Relaxed structures: Fm-3m Rh(111) on P-4m2 AlInAs2(100) [zincblende (110)]

15 cells of Rh(111) on 4 of AlInAs2(100), with [10-1] along [010]; the film is strained by +2.9% and +1.5% in the plane and −1.0% along its normal. The learned potential PET-MAD placed the film on the substrate, for up to three pairs of terminations. DFT then relaxed up to 6 Å on each side of the interface, with the rest of the substrate held and the rest of the film rigid, and the same atoms of each slab alone.

The interface (Al24As48In24Rh90), relaxed in r2SCAN+rVV10:
186
Lattice="-8.2796 0 0 -4.1398 -11.7964 0 0 0 50.4" pbc="T T F"
As -10.351 -7.72 7.372
As -6.212 -7.72 7.372
As -6.212 -1.822 7.372
As -2.072 -1.822 7.372
In -8.281 -6.338 8.027
In -4.142 -6.338 8.027
In -8.281 -0.44 8.027
In -4.142 -0.44 8.027
As -8.278 -10.197 9.618
As -4.139 -10.197 9.618
Al -10.348 -8.849 9.554
Al -6.208 -8.849 9.554
As -8.278 -4.299 9.618
As -4.139 -4.299 9.618
Al -6.208 -2.951 9.554
Al -2.068 -2.951 9.554
As -10.346 -7.53 11.676
As -6.206 -7.53 11.676
In -8.275 -5.912 11.714
In -4.136 -5.912 11.714
As -6.206 -1.631 11.676
As -2.066 -1.631 11.676
In -8.275 -0.014 11.714
In -4.136 -0.014 11.714
As -8.28 -10.195 13.76
As -4.14 -10.195 13.76
Al -10.35 -8.847 13.76
Al -6.21 -8.847 13.76
As -8.28 -4.297 13.76
As -4.14 -4.297 13.76
Al -6.21 -2.949 13.76
Al -2.07 -2.949 13.76
As -10.35 -7.499 15.829
As -6.21 -7.499 15.829
In -8.28 -5.898 15.829
In -4.14 -5.898 15.829
As -6.21 -1.601 15.829
As -2.07 -1.601 15.829
In -4.14 0 15.829
In 0 0 15.829
As -8.28 -10.195 17.899
As -4.14 -10.195 17.899
Al -10.35 -8.847 17.899
Al -6.21 -8.847 17.899
As -8.28 -4.297 17.899
As -4.14 -4.297 17.899
Al -6.21 -2.949 17.899
Al -2.07 -2.949 17.899
As -10.35 -7.499 19.969
As -6.21 -7.499 19.969
In -8.28 -5.898 19.969
In -4.14 -5.898 19.969
As -6.21 -1.601 19.969
As -2.07 -1.601 19.969
In -4.14 0 19.969
In 0 0 19.969
As -8.28 -10.195 22.039
As -4.14 -10.195 22.039
Al -10.35 -8.847 22.039
Al -6.21 -8.847 22.039
As -8.28 -4.297 22.039
As -4.14 -4.297 22.039
Al -6.21 -2.949 22.039
Al -2.07 -2.949 22.039
As -10.35 -7.499 24.109
As -6.21 -7.499 24.109
In -8.28 -5.898 24.109
In -4.14 -5.898 24.109
As -6.21 -1.601 24.109
As -2.07 -1.601 24.109
In -4.14 0 24.109
In 0 0 24.109
Al -10.39 -8.973 26.114
Al -6.165 -8.973 26.113
As -8.278 -4.172 26.068
As -8.278 -10.272 26.241
As -4.138 -4.242 26.169
Al -6.199 -2.888 26.185
Al -2.077 -2.888 26.186
As -4.138 -10.347 26.312
In -8.273 -5.939 27.889
As -10.337 -7.496 28.061
As -6.208 -7.495 28.06
In -4.132 -5.909 28.163
As -6.309 -1.623 28.288
As -1.965 -1.623 28.29
In -4.137 -0.16 28.294
In -4.136 -11.64 28.767
Al -9.946 -7.875 30.431
Al -6.593 -7.869 30.43
As -4.132 -9.448 30.471
As -8.275 -5.428 30.487
As -4.127 -4.692 30.516
Al -6.516 -2.708 30.474
Al -1.757 -2.711 30.475
As -8.272 -10.57 30.55
Rh -8.268 -8.652 32.065
Rh -8.27 -3.735 32.078
Rh -9.679 -6.242 32.247
Rh -6.866 -6.238 32.245
Rh -4.135 -11.029 32.299
Rh -4.137 -6.279 32.294
Rh -5.492 -3.881 32.288
Rh -2.769 -3.879 32.296
Rh -4.133 -1.494 32.344
Rh -9.7 -11.016 32.357
Rh -6.845 -11.016 32.36
Rh -11.082 -8.658 32.357
Rh -5.467 -8.661 32.356
Rh -6.894 -1.434 32.424
Rh -1.366 -1.435 32.423
Rh -11.04 -10.199 34.517
Rh -8.271 -10.169 34.493
Rh -5.5 -10.205 34.518
Rh -9.612 -7.83 34.452
Rh -6.921 -7.829 34.454
Rh -4.13 -7.829 34.518
Rh -8.267 -5.465 34.473
Rh -5.521 -5.496 34.467
Rh -2.735 -5.499 34.468
Rh -6.913 -3.129 34.464
Rh -4.132 -3.104 34.483
Rh -1.343 -3.132 34.468
Rh -5.489 -0.761 34.519
Rh -2.771 -0.762 34.517
Rh -8.266 -0.763 34.584
Rh -9.646 -9.398 36.635
Rh -6.878 -9.396 36.633
Rh -8.263 -7.036 36.643
Rh -5.505 -7.038 36.644
Rh -2.739 -7.043 36.642
Rh -9.652 -4.684 36.627
Rh -6.869 -4.685 36.626
Rh -4.122 -4.676 36.631
Rh -2.743 -2.333 36.65
Rh -11.003 -11.765 36.667
Rh -8.261 -11.756 36.659
Rh -5.521 -11.763 36.668
Rh -4.125 -9.409 36.682
Rh -8.265 -2.345 36.679
Rh -5.502 -2.332 36.65
Rh -9.641 -10.985 38.822
Rh -6.881 -10.985 38.822
Rh -4.121 -10.985 38.822
Rh -11.021 -8.626 38.822
Rh -8.261 -8.626 38.822
Rh -5.501 -8.626 38.822
Rh -9.641 -6.266 38.822
Rh -6.881 -6.266 38.822
Rh -4.121 -6.266 38.822
Rh -8.261 -3.907 38.822
Rh -5.501 -3.907 38.822
Rh -2.741 -3.907 38.822
Rh -6.881 -1.548 38.822
Rh -4.121 -1.548 38.822
Rh -1.361 -1.548 38.822
Rh -11.024 -10.211 40.965
Rh -8.264 -10.211 40.965
Rh -5.504 -10.211 40.965
Rh -9.644 -7.851 40.965
Rh -6.884 -7.851 40.965
Rh -4.124 -7.851 40.965
Rh -8.264 -5.492 40.965
Rh -5.504 -5.492 40.965
Rh -2.744 -5.492 40.965
Rh -6.884 -3.133 40.965
Rh -4.124 -3.133 40.965
Rh -1.364 -3.133 40.965
Rh -8.264 -0.773 40.965
Rh -5.504 -0.773 40.965
Rh -2.744 -0.773 40.965
Rh -11.02 -11.79 43.068
Rh -8.261 -11.79 43.068
Rh -5.501 -11.79 43.068
Rh -9.64 -9.431 43.068
Rh -6.881 -9.431 43.068
Rh -4.121 -9.431 43.068
Rh -8.26 -7.071 43.068
Rh -5.501 -7.071 43.068
Rh -2.741 -7.071 43.068
Rh -9.64 -4.712 43.068
Rh -6.881 -4.712 43.068
Rh -4.121 -4.712 43.068
Rh -8.261 -2.353 43.068
Rh -5.501 -2.353 43.068
Rh -2.741 -2.353 43.068

The strained slab of Fm-3m Rh(111) alone (Rh90), relaxed in r2SCAN+rVV10:
90
Lattice="-8.2796 0 0 -4.1398 -11.7964 0 0 0 24" pbc="T T F"
Rh -9.643 -10.982 6.664
Rh -6.883 -10.982 6.664
Rh -4.123 -10.982 6.664
Rh -11.023 -8.623 6.664
Rh -8.263 -8.623 6.664
Rh -5.503 -8.623 6.664
Rh -9.643 -6.263 6.664
Rh -6.883 -6.263 6.664
Rh -4.123 -6.263 6.664
Rh -8.263 -3.904 6.664
Rh -5.503 -3.904 6.664
Rh -2.743 -3.904 6.664
Rh -6.883 -1.545 6.664
Rh -4.123 -1.545 6.664
Rh -1.363 -1.545 6.664
Rh -11.026 -10.202 8.767
Rh -8.266 -10.202 8.767
Rh -5.506 -10.202 8.767
Rh -9.646 -7.843 8.767
Rh -6.886 -7.843 8.767
Rh -4.126 -7.843 8.767
Rh -8.266 -5.483 8.767
Rh -5.506 -5.483 8.767
Rh -2.746 -5.483 8.767
Rh -6.886 -3.124 8.767
Rh -4.126 -3.124 8.767
Rh -1.366 -3.124 8.767
Rh -8.266 -0.765 8.767
Rh -5.506 -0.765 8.767
Rh -2.746 -0.765 8.767
Rh -11.025 -11.78 10.908
Rh -8.265 -11.78 10.908
Rh -5.505 -11.78 10.908
Rh -9.645 -9.421 10.908
Rh -6.885 -9.421 10.908
Rh -4.125 -9.421 10.908
Rh -8.265 -7.062 10.908
Rh -5.505 -7.062 10.908
Rh -2.746 -7.062 10.908
Rh -9.645 -4.703 10.908
Rh -6.885 -4.703 10.908
Rh -4.125 -4.703 10.908
Rh -8.265 -2.343 10.908
Rh -5.505 -2.343 10.908
Rh -2.746 -2.343 10.908
Rh -9.643 -10.999 13.09
Rh -6.883 -10.999 13.09
Rh -4.123 -10.999 13.09
Rh -11.023 -8.64 13.09
Rh -8.263 -8.64 13.09
Rh -5.503 -8.64 13.09
Rh -9.643 -6.28 13.09
Rh -6.883 -6.28 13.09
Rh -4.123 -6.28 13.09
Rh -8.263 -3.921 13.09
Rh -5.503 -3.921 13.09
Rh -2.743 -3.921 13.09
Rh -6.883 -1.562 13.09
Rh -4.123 -1.562 13.09
Rh -1.363 -1.562 13.09
Rh -11.026 -10.224 15.233
Rh -8.266 -10.224 15.233
Rh -5.506 -10.224 15.233
Rh -9.646 -7.865 15.233
Rh -6.886 -7.865 15.233
Rh -4.126 -7.865 15.233
Rh -8.266 -5.506 15.233
Rh -5.506 -5.506 15.233
Rh -2.746 -5.506 15.233
Rh -6.886 -3.147 15.233
Rh -4.126 -3.147 15.233
Rh -1.366 -3.147 15.233
Rh -8.266 -0.787 15.233
Rh -5.506 -0.787 15.233
Rh -2.746 -0.787 15.233
Rh -9.643 -9.444 17.335
Rh -6.883 -9.444 17.335
Rh -4.123 -9.444 17.335
Rh -8.263 -7.085 17.335
Rh -5.503 -7.085 17.335
Rh -2.743 -7.085 17.335
Rh -9.643 -4.726 17.335
Rh -6.883 -4.726 17.335
Rh -4.123 -4.726 17.335
Rh -8.263 -2.367 17.335
Rh -5.503 -2.367 17.335
Rh -2.743 -2.367 17.335
Rh -6.883 -0.007 17.335
Rh -4.123 -0.007 17.335
Rh -1.363 -0.007 17.335

The interface (Al24As48In24Rh90), relaxed in r2SCAN+rVV10:
186
Lattice="-8.2796 0 0 -4.1398 -11.7964 0 0 0 50.4" pbc="T T F"
As -8.284 -10.325 7.225
As -4.144 -10.325 7.225
As -8.284 -4.427 7.225
As -4.144 -4.427 7.225
Al -10.353 -9.241 7.968
Al -6.213 -9.241 7.968
Al -6.213 -3.343 7.968
Al -2.074 -3.343 7.968
In -8.278 -11.762 9.457
In -4.138 -11.762 9.457
In -8.278 -5.864 9.457
In -4.138 -5.864 9.457
As -10.349 -7.475 9.635
As -6.209 -7.475 9.635
As -6.209 -1.577 9.635
As -2.07 -1.577 9.635
As -8.28 -10.22 11.622
As -4.14 -10.22 11.622
As -8.28 -4.322 11.622
As -4.14 -4.322 11.622
Al -10.35 -8.864 11.678
Al -6.21 -8.864 11.678
Al -6.21 -2.966 11.678
Al -2.07 -2.966 11.678
As -10.35 -7.499 13.721
As -6.21 -7.499 13.721
In -8.28 -5.898 13.721
In -4.14 -5.898 13.721
As -6.21 -1.601 13.721
As -2.07 -1.601 13.721
In -4.14 0 13.721
In 0 0 13.721
As -8.28 -10.195 15.79
As -4.14 -10.195 15.79
Al -10.35 -8.847 15.79
Al -6.21 -8.847 15.79
As -8.28 -4.297 15.79
As -4.14 -4.297 15.79
Al -6.21 -2.949 15.79
Al -2.07 -2.949 15.79
As -10.35 -7.499 17.86
As -6.21 -7.499 17.86
In -8.28 -5.898 17.86
In -4.14 -5.898 17.86
As -6.21 -1.601 17.86
As -2.07 -1.601 17.86
In -4.14 0 17.86
In 0 0 17.86
As -8.28 -10.195 19.93
As -4.14 -10.195 19.93
Al -10.35 -8.847 19.93
Al -6.21 -8.847 19.93
As -8.28 -4.297 19.93
As -4.14 -4.297 19.93
Al -6.21 -2.949 19.93
Al -2.07 -2.949 19.93
As -10.35 -7.499 22
As -6.21 -7.499 22
In -8.28 -5.898 22
In -4.14 -5.898 22
As -6.21 -1.601 22
As -2.07 -1.601 22
In -4.14 0 22
In 0 0 22
As -8.28 -10.195 24.07
As -4.14 -10.195 24.07
Al -10.35 -8.847 24.07
Al -6.21 -8.847 24.07
As -8.28 -4.297 24.07
As -4.14 -4.297 24.07
Al -6.21 -2.949 24.07
Al -2.07 -2.949 24.07
In -8.309 -0.098 26.043
In -4.105 -0.097 26.044
As -10.347 -7.464 26.144
As -6.207 -1.619 26.143
As -6.207 -7.462 26.155
In -8.284 -5.871 26.153
In -4.13 -5.871 26.152
As -2.067 -1.693 26.199
As -8.267 -10.219 28.013
As -4.144 -10.22 28.013
Al -10.346 -8.926 28.127
Al -6.205 -8.885 28.179
As -8.304 -4.263 28.22
As -4.108 -4.263 28.219
Al -6.206 -2.963 28.216
Al -2.066 -2.854 28.438
In -12.157 -11.31 30.314
In -8.522 -11.31 30.314
In -4.581 -5.551 30.421
In -7.827 -5.548 30.425
As -6.202 -8.27 30.593
As -6.202 -2.192 30.615
As -2.06 -1.441 30.578
As -10.346 -8.716 30.67
Rh -6.198 -0.388 32.219
Rh -11.698 -9.763 32.412
Rh -8.985 -9.758 32.41
Rh -6.201 -9.842 32.405
Rh -7.592 -7.436 32.375
Rh -4.811 -7.439 32.375
Rh -7.606 -2.799 32.449
Rh -4.795 -2.795 32.448
Rh -10.339 -7.351 32.527
Rh -6.199 -5.095 32.511
Rh -2.064 -2.826 32.508
Rh -3.389 -0.446 32.47
Rh -0.732 -0.447 32.469
Rh -9.036 -5.077 32.629
Rh -3.366 -5.077 32.623
Rh -10.344 -10.623 34.568
Rh -7.581 -10.604 34.585
Rh -4.834 -10.604 34.587
Rh -6.205 -8.252 34.621
Rh -8.946 -8.236 34.634
Rh -3.461 -8.236 34.636
Rh -6.201 -3.53 34.638
Rh -7.582 -1.163 34.6
Rh -4.828 -1.163 34.597
Rh -10.344 -5.903 34.748
Rh -7.576 -5.908 34.653
Rh -4.829 -5.911 34.651
Rh -8.954 -3.507 34.682
Rh -3.455 -3.508 34.681
Rh -2.067 -1.178 34.682
Rh -11.719 -11.404 36.759
Rh -8.982 -11.402 36.76
Rh -6.208 -11.404 36.793
Rh -7.596 -9.055 36.781
Rh -4.824 -9.058 36.78
Rh -10.348 -9.049 36.785
Rh -8.96 -6.692 36.82
Rh -6.209 -6.697 36.787
Rh -3.463 -6.692 36.82
Rh -7.58 -4.322 36.802
Rh -4.84 -4.323 36.804
Rh -8.956 -1.955 36.806
Rh -6.209 -1.954 36.777
Rh -3.464 -1.954 36.807
Rh -2.07 -4.306 36.852
Rh -8.972 -9.817 38.971
Rh -6.212 -9.817 38.971
Rh -3.452 -9.817 38.971
Rh -10.352 -7.458 38.971
Rh -7.592 -7.458 38.971
Rh -4.832 -7.458 38.971
Rh -8.972 -5.098 38.971
Rh -6.212 -5.098 38.971
Rh -3.452 -5.098 38.971
Rh -7.592 -2.739 38.971
Rh -4.832 -2.739 38.971
Rh -2.072 -2.739 38.971
Rh -6.212 -0.38 38.971
Rh -3.452 -0.38 38.971
Rh -0.692 -0.38 38.971
Rh -10.355 -10.591 41.113
Rh -7.595 -10.591 41.113
Rh -4.835 -10.591 41.113
Rh -8.975 -8.232 41.113
Rh -6.215 -8.232 41.113
Rh -3.455 -8.232 41.113
Rh -7.595 -5.873 41.113
Rh -4.835 -5.873 41.113
Rh -2.075 -5.873 41.113
Rh -8.975 -3.514 41.113
Rh -6.215 -3.514 41.113
Rh -3.455 -3.514 41.113
Rh -7.595 -1.154 41.113
Rh -4.835 -1.154 41.113
Rh -2.075 -1.154 41.113
Rh -11.731 -11.371 43.216
Rh -8.972 -11.371 43.216
Rh -6.212 -11.371 43.216
Rh -10.351 -9.012 43.216
Rh -7.592 -9.012 43.216
Rh -4.832 -9.012 43.216
Rh -8.972 -6.653 43.216
Rh -6.212 -6.653 43.216
Rh -3.452 -6.653 43.216
Rh -7.592 -4.294 43.216
Rh -4.832 -4.294 43.216
Rh -2.072 -4.294 43.216
Rh -6.212 -1.934 43.216
Rh -3.452 -1.934 43.216
Rh -0.692 -1.934 43.216
